Relaxed structures from a DFT study of gaseous Mo(NCMe); name: (acetonitrile)molybdenum

They can include metastable forms and fragments. An ion may have rearranged or come apart. Learned potentials proposed many of the starting structures.

The neutral form of Mo(NCMe) (2 C, 3 H, 1 Mo and 1 N atoms, quintet), relaxed in ωB97X-D3(BJ):
7
pbc="F F F"
Mo 0.421 -1.597 2.019
C 0.017 0.703 -0.502
C -0.017 -0.514 0.356
N -0.522 -1.648 0.253
H -0.54 0.546 -1.429
H -0.411 1.549 0.041
H 1.052 0.96 -0.738

The cation of Mo(NCMe) (2 C, 3 H, 1 Mo and 1 N atoms, charge +1, sextet), relaxed in ωB97X-D3(BJ):
7
pbc="F F F"
Mo 2.368 0.938 -2.582
C -0.718 -0.285 0.783
C 0.229 0.091 -0.251
N 0.977 0.389 -1.067
H -0.749 -1.373 0.863
H -1.707 0.094 0.519
H -0.4 0.146 1.735

The anion of Mo(NCMe) (2 C, 3 H, 1 Mo and 1 N atoms, charge -1, sextet), relaxed in ωB97X-D3(BJ):
7
pbc="F F F"
Mo 0.512 -1.581 2.124
C -0.014 0.684 -0.542
C 0.039 -0.466 0.425
N -0.486 -1.601 0.327
H -0.601 0.437 -1.435
H -0.451 1.563 -0.056
H 1 0.963 -0.844
